Relaxed surfaces of MnGeCo2 (Fm-3m)

Miller indices refer to the conventional cell with roughly a = 5.7 Å. A slab's termination, or an adsorbate's site, needn't be the most stable one. Unless it was free, the lattice is the bulk crystal's, which may come from another functional.

A (210) slab with C added as an adsorbate (CCo12Ge6Mn6, net moment 30.9 μB), relaxed in RPBE with the first 12 atoms held:
25
Lattice="5.7803 0 0 -2.8902 6.4626 0 0 0 21.3888" pbc="T T F"
Mn 2.89 0.017 5.883
Ge 0 0.1 5.97
Co 1.424 1.923 6.63
Co 4.356 1.923 6.63
Mn 2.89 3.923 7.022
Ge 0 3.864 7.14
Co -1.445 5.816 7.829
Co 1.445 5.816 7.829
Mn 0 1.293 8.475
Ge 2.89 1.293 8.475
Co -1.445 3.231 9.121
Co 1.445 3.231 9.121
Mn 0 5.159 9.814
Ge 2.89 5.173 9.767
Co 1.433 0.62 10.448
Co 4.347 0.62 10.448
Mn 2.89 2.541 10.899
Ge 0 2.608 11.074
Co -1.521 4.473 11.781
Co 1.521 4.473 11.781
Ge 0 6.432 12.447
Mn 0 0.044 12.49
C 2.89 3.493 12.727
Co 1.59 2.081 12.824
Co 4.19 2.081 12.824
